Orthorhombic NbV3Rh4In2 from first principles

This crystal was modelled from Ta2Rh2In (I4/mmm; itself a constructed crystal) by replacing Ta by V, then replacing 25% of the V by Nb in an ordered pattern.

How was it computed?
r2SCAN: meta-GGA DFT (our DFT code), gave the structure
HSE06: hybrid DFT (our DFT code), relaxed for itself
PBEsol: plane-wave DFT (our DFT code), relaxed for itself

Computing times, on virtual CPUs of a shared AMD EPYC server
Method | k-points | One run
r2SCAN (our DFT code) | 8×8×8 | 2.8 min on 1 CPU
r2SCAN (VASP) | 8×8×8 | not given
PBEsol (our DFT code) | 8×8×8 | 1.9 min on 1 CPU
OFR2 (VASP) | 8×8×8 | not given
HISS (our DFT code) | 8×8×8 | 75 s on 16 CPUs
HSE06 (our DFT code) | 8×8×8 | 68 s on 16 CPUs
One run is the wall time to compute the 10-atom cell from scratch, at fixed geometry with those k-points, plus any analysis of its bands, orbitals and charges, which differs between methods.

HSE06 tends to make a metal's bands too wide and its moments too large, so a GGA is often nearer to measurement. The density of states is a broadened average over interpolated bands, and can be 20% or more from the value at the Fermi level itself. The k-mesh alone can make changes of about 3% in the density of states, so its trend here is hardly resolved. A review of the runs doubts the density of states, as the average over energy may be far from the value at the Fermi level itself, and can even change the other way.

Where are the atoms?
data_NbV3Rh4In2
_symmetry_space_group_name_H-M 'Amm2'
_symmetry_Int_Tables_number 38
_cell_length_a 4.255
_cell_length_b 4.255
_cell_length_c 16.939
_cell_angle_alpha 90
_cell_angle_beta 90
_cell_angle_gamma 90
loop_
_atom_site_label
_atom_site_fract_x
_atom_site_fract_y
_atom_site_fract_z
Rh1 0 0 0.381
Rh2 0.5 0 0.8825
Rh3 0.5 0 0.1147
Rh4 0 0 0.6146
In1 0 0 0.9982
In2 0.5 0 0.4997
Nb1 0 0 0.2024
V1 0.5 0 0.7064
V2 0.5 0 0.3003
V3 0 0 0.8002

What is known of its stability?
At 0 K, PBEsol finds no imaginary vibration at the zone centre. Its r2SCAN energy of mixing from V2Rh2In and Nb2Rh2In in the I4/mmm structure is +19 meV/atom.

What does the calculation predict?
Formation energy (eV/atom): r2SCAN gives −0.408, HSE06 gives −0.523, PBEsol gives −0.349
Volume per atom (Å³): r2SCAN gives 15.33, HSE06 gives 15.17, PBEsol gives 15.06
Bulk modulus (GPa): PBEsol gives 189
Density of states within 0.4 eV of E_F (states/eV per atom): r2SCAN gives 0.76, HSE06 gives 0.45, PBEsol gives 0.83

It has no band gap in r2SCAN, and the states at the Fermi level are mainly V d and Rh d. It has none in HISS or HSE06 either.